Relaxed point defects in Sr3Ba3InScIr2O12 (R32)

Each is one defect in a periodic cell, named by the atoms that it adds and removes. Nearby atoms may have rearranged, and its site needn't be the most stable one. Unless it was free, the lattice is the bulk crystal's, which may come from another functional.

In in place of one O atom (Ba9In4Ir6O35Sc3Sr9, charge -3), loosely relaxed in r2SCAN:
66
Lattice="4.9684 -8.6056 0 -4.9684 -8.6056 0 0 0 -11.4535" pbc="T T T"
In 0.001 -0.021 -11.446
O 0.628 -13.024 -11.056
O 1.031 -10.333 -10.952
O -1.548 -11.431 -10.924
Sr -0.981 -8.9 -10.803
Ir 0.01 -5.696 -10.535
O 4.02 -9.935 -9.889
O -0.673 -15.709 -9.843
Ba -3.092 -6.147 -9.673
O -3.141 -8.901 -9.552
Sc 0.042 -11.655 -9.527
Ba 1.924 -8.287 -9.533
Ba 1.308 -2.879 -9.535
O 1.634 -5.62 -9.172
O -0.927 -4.403 -9.16
O -0.609 -7.152 -9.09
Ir 0.016 -0.027 -8.511
O 0.579 -10.089 -8.19
O 0.996 -12.856 -8.09
O -1.559 -11.845 -8.102
Sr 3.171 -11.194 -7.668
Sr -1.293 -14.389 -7.626
Sr -1.896 -8.768 -7.586
In 0.038 -5.682 -7.639
O 3.354 -8.418 -7.263
O -4.066 -7.369 -7.158
O 0.562 -1.472 -7.166
Ir 0.003 -11.529 -6.811
O -0.979 -6.957 -6.153
O 1.609 -5.936 -6.113
O -0.618 -4.218 -6.136
Ba 1.819 -13.983 -5.752
O -1.107 -10.057 -5.818
Ba 1.24 -8.645 -5.829
Ba -3.103 -11.807 -5.734
Sc 4.886 -8.617 -5.683
O 1.751 -11.3 -5.61
O -0.676 -13.049 -5.462
Ir -0.014 -5.701 -4.755
O 3.258 -8.764 -4.375
O 0.623 -15.765 -4.311
O -4.047 -9.889 -4.311
Sr -1.747 -8.341 -4.198
In -0.086 -11.28 -3.84
Sr 3.12 -6.053 -3.815
Sr -1.398 -2.791 -3.845
O -1.576 -5.383 -3.451
O 0.543 -7.186 -3.445
O 0.937 -4.545 -3.369
Ir -4.902 -8.606 -2.932
Ba 1.203 -14.077 -2.052
O -1.098 -12.858 -2.119
O 1.696 -11.585 -2.118
Ba 1.731 -8.92 -1.967
Ba -3.17 -11.25 -1.938
Sc -0.123 -5.804 -1.894
O -0.95 -9.742 -1.661
O -0.722 -1.526 -1.669
O 3.944 -7.28 -1.625
In -2.714 -8.152 -1.438
Ir -0.045 -11.492 -0.846
O 0.906 -7.018 -0.402
O -1.57 -5.475 -0.418
O 0.739 -4.354 -0.425
Sr 3.167 -11.684 -0.045
Sr 3.132 -5.501 -0.03

In in place of one O atom (Ba9In4Ir6O35Sc3Sr9, charge +2, atomic moments summing to 0.8 μB), loosely relaxed in r2SCAN:
66
Lattice="4.9684 -8.6056 0 -4.9684 -8.6056 0 0 0 -11.4535" pbc="T T T"
In 4.739 -8.623 -11.432
Sr 3.1 -5.449 -11.424
Sr -1.836 -3.188 -11.426
O 0.594 -12.945 -11.085
O -1.542 -11.337 -10.983
O 1.037 -10.332 -10.977
Sr -0.867 -8.852 -10.788
Ir -0.063 -5.789 -10.527
O -3.403 -8.8 -10.03
O -0.681 -15.76 -9.9
O 4 -9.931 -9.888
Ba -3.147 -6.091 -9.567
Sc 0.031 -11.6 -9.519
Ba 1.283 -2.896 -9.541
Ba 1.915 -8.28 -9.423
O 1.572 -5.602 -9.201
O -0.965 -4.43 -9.177
O -0.679 -7.203 -9.059
Ir -4.94 -8.626 -8.55
O 0.93 -12.798 -8.066
O -1.56 -11.718 -8.083
O 0.578 -10.062 -8.129
Sr -1.314 -14.331 -7.601
Sr 3.153 -11.218 -7.627
Sr -1.87 -8.931 -7.588
In -0.004 -5.71 -7.624
O 3.466 -8.456 -7.181
O -4.012 -7.379 -7.186
O 0.661 -1.439 -7.192
Ir -0.002 -11.496 -6.752
O -0.931 -7.05 -6.141
O 1.604 -5.896 -6.099
O -0.672 -4.252 -6.086
Ba 1.352 -8.613 -5.753
Ba 1.827 -14.007 -5.748
Sc -4.946 -8.613 -5.693
Ba 1.821 -3.2 -5.708
O -0.944 -10.16 -5.455
O 1.592 -11.288 -5.366
O -0.663 -12.94 -5.345
Ir -0.017 -5.75 -4.734
O 0.636 -15.761 -4.238
O -3.979 -9.836 -4.204
O 3.466 -8.785 -4.198
Sr -1.732 -8.289 -4.205
In -0.06 -11.41 -3.864
Sr 3.111 -6.043 -3.828
Sr -1.333 -2.837 -3.824
O 0.628 -7.198 -3.428
O -1.584 -5.626 -3.39
O 0.871 -4.519 -3.356
Ir -4.836 -8.556 -2.814
O 1.54 -11.546 -2.356
O -1.022 -12.708 -2.323
O -0.787 -9.959 -2.282
Ba 1.174 -14.069 -2.036
Ba -3.195 -11.29 -1.891
Ba 1.782 -8.915 -1.928
Sc -0.052 -5.832 -1.908
O 3.978 -7.223 -1.546
O -0.689 -1.497 -1.535
In -2.599 -8.163 -1.433
Ir -0.038 -11.447 -0.925
O 0.842 -7.102 -0.369
O -1.649 -5.896 -0.431
O 0.602 -4.409 -0.432

In in place of one O atom (Ba9In4Ir6O35Sc3Sr9, charge -2, atomic moments summing to 0.5 μB), loosely relaxed in r2SCAN:
66
Lattice="4.9684 -8.6056 0 -4.9684 -8.6056 0 0 0 -11.4535" pbc="T T T"
In 4.84 -8.607 -11.36
O 0.61 -12.956 -11.082
O -1.495 -11.4 -11.009
O 1.026 -10.325 -11.015
Sr -0.964 -8.865 -10.774
Ir 0.014 -5.684 -10.515
O 3.955 -9.954 -9.807
O -0.732 -15.662 -9.738
Ba -3.101 -6.154 -9.668
Sc 0.039 -11.62 -9.558
Ba 1.324 -2.82 -9.596
Ba 1.894 -8.263 -9.492
O -3.067 -8.852 -9.427
O -0.618 -7.135 -9.055
O 1.623 -5.584 -9.148
O -0.919 -4.374 -9.148
Ir -4.942 -8.627 -8.468
O 0.577 -10.084 -8.159
O 0.955 -12.818 -8.097
O -1.554 -11.773 -8.105
Sr -1.305 -14.365 -7.624
Sr 3.161 -11.189 -7.641
In 0.016 -5.676 -7.62
Sr -1.86 -8.891 -7.452
O 3.357 -8.429 -7.239
O -4.051 -7.376 -7.13
O 0.591 -1.477 -7.142
Ir -0.004 -11.526 -6.782
O -0.97 -7.015 -6.109
O 1.61 -5.91 -6.105
O -0.666 -4.233 -6.098
Ba 1.254 -8.617 -5.823
Ba -3.137 -5.435 -5.752
Sc 4.89 -8.626 -5.657
Ba 1.823 -3.208 -5.719
O -0.661 -12.977 -5.385
O 1.6 -11.327 -5.42
O -0.96 -10.205 -5.441
Ir -0.015 -5.729 -4.736
O 3.245 -8.87 -4.395
O 0.535 -15.735 -4.29
O -4.038 -9.871 -4.266
Sr -1.721 -8.321 -3.979
In 0.001 -11.497 -3.897
Sr 3.095 -6.09 -3.825
Sr -1.336 -2.814 -3.83
O 0.591 -7.185 -3.423
O -1.574 -5.523 -3.425
O 0.9 -4.523 -3.369
Ir -0.003 -17.192 -2.909
O 1.597 -11.598 -2.362
O -0.635 -10.097 -2.441
O -0.987 -12.773 -2.336
Ba 1.227 -14.153 -2.056
Ba -3.146 -11.254 -1.954
Ba 1.774 -8.914 -1.954
Sc -0.079 -5.79 -1.863
O 3.848 -7.225 -1.67
O -0.775 -1.549 -1.665
In -2.91 -8.269 -1.249
Ir 0.006 -11.49 -0.97
O 0.879 -7.037 -0.374
O -1.548 -5.481 -0.432
O 0.778 -4.367 -0.42
Sr 3.158 -11.695 -0.026
Sr 3.154 -5.483 -0.019

In in place of one Ba atom (Ba8In4Ir6O36Sc3Sr9, charge +1), loosely relaxed in r2SCAN:
66
Lattice="4.9684 -8.6056 0 -4.9684 -8.6056 0 0 0 -11.4535" pbc="T T T"
O 0.63 -12.897 -11.012
O -1.543 -11.316 -11.002
O 0.91 -10.212 -10.995
Ir -0.004 -5.755 -10.539
O -0.687 -15.742 -9.913
O 4.005 -9.93 -9.919
O -3.411 -8.778 -9.903
Ba -3.143 -6.056 -9.552
Sc 0.021 -11.475 -9.534
Ba 1.817 -8.289 -9.531
Ba 1.301 -2.887 -9.532
O -0.694 -7.24 -9.183
O -0.943 -4.463 -9.16
O 1.583 -5.592 -9.103
Ir 4.934 -8.618 -8.543
O 0.975 -12.693 -8.061
O -1.522 -11.708 -8.05
O 0.662 -9.931 -7.927
Sr 3.179 -11.184 -7.662
Sr -1.29 -14.376 -7.642
Sr -1.773 -8.897 -7.596
In -0.017 -5.828 -7.629
O -4.06 -7.338 -7.202
O 0.621 -1.447 -7.196
O 3.347 -8.424 -7.117
Ir 0.034 -11.417 -6.716
O -0.883 -7.14 -6.052
O -0.611 -4.314 -6.133
O 1.624 -6.326 -6.007
In 1.567 -8.627 -5.76
Ba 1.842 -14.017 -5.735
Sc -4.955 -8.613 -5.73
Ba 1.842 -3.214 -5.726
O 1.63 -10.922 -5.449
O -0.87 -10.085 -5.403
O -0.622 -12.923 -5.335
Ir 0.031 -5.812 -4.739
O 3.339 -8.799 -4.352
O 0.621 -15.781 -4.263
O -4.062 -9.892 -4.261
Sr -1.763 -8.329 -3.857
In -0.011 -11.403 -3.829
Sr 3.168 -6.055 -3.805
Sr -1.292 -2.856 -3.814
O 0.636 -7.273 -3.486
O -1.527 -5.502 -3.412
O 0.975 -4.533 -3.398
Ir 4.93 -8.611 -2.922
O -0.939 -12.763 -2.302
O 1.585 -11.637 -2.347
O -0.693 -9.992 -2.273
Ba 1.301 -14.343 -1.928
Ba -3.144 -11.173 -1.909
Ba 1.813 -8.936 -1.935
Sc 0.019 -5.756 -1.924
O -3.414 -8.452 -1.564
O -0.69 -1.488 -1.551
O 4.004 -7.298 -1.546
Ir -0.005 -11.475 -0.917
O 0.913 -7.018 -0.455
O -1.543 -5.917 -0.456
O 0.635 -4.332 -0.441
Sr -1.341 -8.614 -0.003
In 4.934 -8.614 -0.006
Sr 3.141 -5.448 -0.009
Sr -1.826 -3.178 -0.001

In in place of one Sr atom (Ba9In4Ir6O36Sc3Sr8, charge -1), loosely relaxed in r2SCAN:
66
Lattice="4.9684 -8.6056 0 -4.9684 -8.6056 0 0 0 -11.4535" pbc="T T T"
Sr -1.804 -14.049 -11.452
O 0.662 -12.961 -11.051
O -1.531 -11.485 -11.042
O 1.07 -10.357 -11.036
Ir 0.034 -5.668 -10.51
O -0.678 -15.729 -9.915
O 4.002 -9.902 -9.918
O -3.408 -8.767 -9.914
Sc 0.014 -11.494 -9.596
Ba 1.767 -8.282 -9.605
Ba -3.096 -6.067 -9.568
Ba 1.314 -2.844 -9.559
O -0.629 -7.109 -9.076
O 1.633 -5.539 -9.13
O -0.941 -4.378 -9.137
Ir 4.941 -8.598 -8.548
O 0.911 -12.747 -8.106
O -1.557 -11.612 -8.087
O 0.629 -10.039 -8.098
Sr -1.804 -8.887 -7.685
Sr -1.313 -14.349 -7.648
Sr 3.135 -11.152 -7.649
In 0.018 -5.692 -7.592
O 3.383 -8.419 -7.195
O -4.058 -7.338 -7.2
O 0.608 -1.431 -7.199
Ir 0.001 -11.472 -6.755
O -0.955 -7.048 -6.073
O 1.624 -5.888 -6.076
O -0.662 -4.239 -6.076
Ba -3.126 -11.777 -5.728
Ba 1.278 -8.601 -5.734
Sc 4.952 -8.602 -5.731
Ba -3.128 -5.428 -5.735
O -0.661 -12.965 -5.386
O 1.623 -11.316 -5.384
O -0.952 -10.156 -5.387
Ir 0.001 -5.732 -4.707
O 0.609 -15.774 -4.262
O -4.061 -9.868 -4.261
O 3.382 -8.784 -4.267
In 0.017 -11.511 -3.867
Sr -1.804 -8.318 -3.78
Sr 3.138 -6.049 -3.814
Sr -1.313 -2.857 -3.813
O 0.628 -7.166 -3.364
O -1.556 -5.59 -3.375
O 0.916 -4.458 -3.357
Ir 4.94 -8.606 -2.913
O -0.631 -10.092 -2.382
O -0.942 -12.825 -2.323
O 1.633 -11.663 -2.331
Ba 1.311 -14.357 -1.905
Ba -3.098 -11.137 -1.893
Ba 1.768 -8.922 -1.856
Sc 0.016 -5.708 -1.866
O -3.409 -8.436 -1.548
O 4.001 -7.302 -1.544
O -0.679 -1.476 -1.546
Ir 0.034 -11.537 -0.951
O 1.07 -6.846 -0.426
O -1.53 -5.725 -0.42
O 0.659 -4.244 -0.41
In -1.416 -8.596 -0.009
In 4.934 -8.602 -0.004
Sr -1.808 -3.157 -0.011

In in place of one Sc atom (Ba9In4Ir6O36Sc2Sr9, charge -2), loosely relaxed in r2SCAN:
66
Lattice="4.9684 -8.6056 0 -4.9684 -8.6056 0 0 0 -11.4535" pbc="T T T"
O 0.625 -12.902 -11.011
O -1.554 -11.3 -11.01
O 0.919 -10.217 -11.007
Ir -0.004 -5.737 -10.59
O -0.628 -15.723 -9.97
O 3.987 -9.898 -9.97
O -3.365 -8.814 -9.969
Sc -0.004 -11.477 -9.526
Ba 1.809 -8.248 -9.541
Ba -3.095 -6.053 -9.546
O 1.815 -5.548 -9.46
Ba 1.275 -2.914 -9.542
O -0.743 -7.39 -9.427
O -1.076 -4.27 -9.431
Ir -0.002 -0.003 -8.623
O 0.936 -12.728 -8.062
O -1.557 -11.66 -8.062
O 0.615 -10.035 -8.063
Sr -1.385 -14.344 -7.644
Sr 3.17 -11.23 -7.641
Sr -1.797 -8.852 -7.647
In 0.009 -5.732 -7.641
O 3.407 -8.428 -7.279
O -4.039 -7.345 -7.278
O 0.624 -1.444 -7.278
Ir -0.003 -11.474 -6.707
O -1.077 -7.212 -5.835
O 1.828 -5.936 -5.795
O -0.753 -4.07 -5.821
Ba 1.273 -8.56 -5.746
Ba -3.092 -5.422 -5.735
Ba 1.803 -3.231 -5.739
In -0.002 -0.004 -5.736
O -0.626 -12.957 -5.337
O 1.588 -11.27 -5.329
O -0.977 -10.194 -5.333
Ir -0.003 -5.741 -4.68
O 0.629 -15.771 -4.185
O -4.037 -9.875 -4.185
O 3.402 -8.784 -4.186
In -0.008 -11.474 -3.818
Sr -1.842 -8.332 -3.783
Sr 3.179 -6.033 -3.779
Sr -1.341 -2.846 -3.783
O 0.618 -7.203 -3.359
O -1.587 -5.553 -3.364
O 0.943 -4.467 -3.356
Ir 4.966 -8.608 -2.851
O -0.952 -12.772 -2.282
O 1.594 -11.644 -2.285
O -0.659 -10.001 -2.282
Ba 1.289 -14.336 -1.902
Ba -3.135 -11.155 -1.894
Ba 1.832 -8.929 -1.899
Sc -0.008 -5.74 -1.911
O -3.356 -8.431 -1.507
O 4.007 -7.293 -1.51
O -0.663 -1.49 -1.512
Ir -0.004 -11.473 -0.909
O 0.93 -7.013 -0.463
O -1.581 -5.913 -0.457
O 0.626 -4.287 -0.462
Sr -1.793 -14.047 -0.021
Sr 3.128 -11.743 -0.023
Sr -1.337 -8.634 -0.015
In 4.964 -8.61 -0.003

In in place of one Ir atom (Ba9In4Ir5O36Sc3Sr9, charge -2), loosely relaxed in r2SCAN:
66
Lattice="4.9684 -8.6056 0 -4.9684 -8.6056 0 0 0 -11.4535" pbc="T T T"
Sr -1.8 -14.07 -11.439
Sr 3.149 -11.735 -11.436
Sr -1.352 -8.617 -11.432
O 0.702 -12.869 -11.034
O -1.559 -11.384 -11.032
O 0.854 -10.167 -11.033
Ir -0.001 -5.737 -10.505
O -0.769 -15.398 -9.639
Sc 0.002 -11.473 -9.553
O 3.785 -10.173 -9.646
O -3.019 -8.85 -9.638
Ba 1.843 -8.276 -9.543
Ba -3.127 -6.063 -9.545
Ba 1.277 -2.868 -9.543
O -0.604 -7.206 -9.124
O 1.567 -5.524 -9.116
O -0.973 -4.485 -9.118
In -0.001 0 -8.7
O 0.93 -12.731 -8.073
O -1.555 -11.652 -8.075
O 0.623 -10.037 -8.072
Sr -1.356 -14.289 -7.596
Sr 3.114 -11.232 -7.597
Sr -1.762 -8.894 -7.596
In -0.005 -5.736 -7.597
O 3.384 -8.318 -7.168
O -3.927 -7.379 -7.168
O 0.537 -1.519 -7.168
Ir -0.001 -11.473 -6.725
O -0.934 -7.042 -6.061
O 1.594 -5.892 -6.061
O -0.669 -4.275 -6.059
Sc 0.001 -0.001 -5.8
Ba 1.307 -8.6 -5.728
Ba -3.139 -5.436 -5.726
Ba 1.823 -3.173 -5.729
O -0.655 -12.947 -5.353
O -0.95 -10.172 -5.351
O 1.598 -11.301 -5.35
Ir -0.002 -5.736 -4.694
O 0.602 -15.743 -4.287
O -4.001 -9.862 -4.289
O 3.396 -8.815 -4.29
In -0.004 -11.472 -3.829
Sr -1.808 -8.312 -3.84
Sr 3.136 -6.015 -3.841
Sr -1.329 -2.885 -3.838
O 0.63 -7.174 -3.355
O -1.56 -5.565 -3.352
O 0.925 -4.471 -3.353
Ir -0.001 0 -2.997
O -0.942 -12.772 -2.315
O 1.595 -11.64 -2.314
O -0.657 -10.006 -2.31
Ba 1.29 -14.35 -1.908
Ba -3.138 -11.151 -1.912
Ba 1.843 -8.919 -1.913
Sc 0.002 -5.738 -1.878
O -3.195 -8.416 -1.785
O 3.915 -7.164 -1.784
O -0.723 -1.63 -1.78
Ir -0.001 -11.474 -0.932
O 0.957 -6.974 -0.415
O -1.548 -5.947 -0.419
O 0.594 -4.288 -0.415
In -0.002 -17.206 -0.212

In in place of one Ir atom (Ba9In4Ir5O36Sc3Sr9, charge -1, atomic moments summing to 0.8 μB), loosely relaxed in r2SCAN:
66
Lattice="4.9684 -8.6056 0 -4.9684 -8.6056 0 0 0 -11.4535" pbc="T T T"
O 0.701 -12.867 -11.039
O -1.557 -11.383 -11.038
O 0.855 -10.17 -11.037
Ir -0.001 -5.736 -10.514
O -0.736 -15.516 -9.787
O 3.869 -10.083 -9.797
O -3.141 -8.819 -9.794
Sc -0.001 -11.474 -9.56
Ba 1.808 -8.275 -9.557
Ba -3.112 -6.038 -9.563
Ba 1.297 -2.896 -9.561
O -0.633 -7.206 -9.135
O 1.582 -5.546 -9.128
O -0.96 -4.457 -9.131
In 4.968 -8.605 -8.626
O 0.921 -12.737 -8.081
O -1.556 -11.642 -8.081
O 0.632 -10.042 -8.079
Sr -1.356 -14.287 -7.618
Sr 3.112 -11.232 -7.615
Sr -1.761 -8.897 -7.621
In -0.005 -5.736 -7.599
O 3.385 -8.311 -7.17
O -3.918 -7.385 -7.169
O 0.533 -1.522 -7.172
Ir -0.001 -11.473 -6.729
O -0.936 -7.05 -6.072
O 1.601 -5.889 -6.072
O -0.674 -4.271 -6.069
Sc 0 -0.001 -5.751
Ba 1.831 -14.037 -5.718
Ba 1.306 -8.598 -5.723
Ba 1.825 -3.179 -5.723
O -0.658 -12.951 -5.357
O 1.602 -11.301 -5.352
O -0.953 -10.167 -5.354
Ir -0.001 -5.737 -4.706
O 0.611 -15.759 -4.265
O -4.017 -9.861 -4.266
O 3.406 -8.802 -4.267
In -0.004 -11.473 -3.83
Sr -1.832 -8.313 -3.83
Sr 3.152 -6.036 -3.837
Sr -1.319 -2.863 -3.83
O 0.64 -7.169 -3.362
O -1.56 -5.574 -3.36
O 0.918 -4.466 -3.36
Ir -0.001 0 -2.941
O -0.943 -12.788 -2.311
O 1.606 -11.632 -2.312
O -0.67 -10 -2.308
Ba 1.29 -14.35 -1.904
Ba -3.139 -11.147 -1.901
Ba 1.845 -8.923 -1.906
Sc 0 -5.737 -1.895
O -3.292 -8.427 -1.644
O 3.973 -7.24 -1.646
O -0.685 -1.542 -1.645
Ir -0.001 -11.474 -0.937
O 0.942 -6.98 -0.424
O -1.547 -5.931 -0.426
O 0.608 -4.298 -0.423
In 4.966 -8.604 -0.082
Sr -1.811 -14.063 -0.005
Sr 3.15 -11.748 -0.009
Sr -1.34 -8.611 -0.002
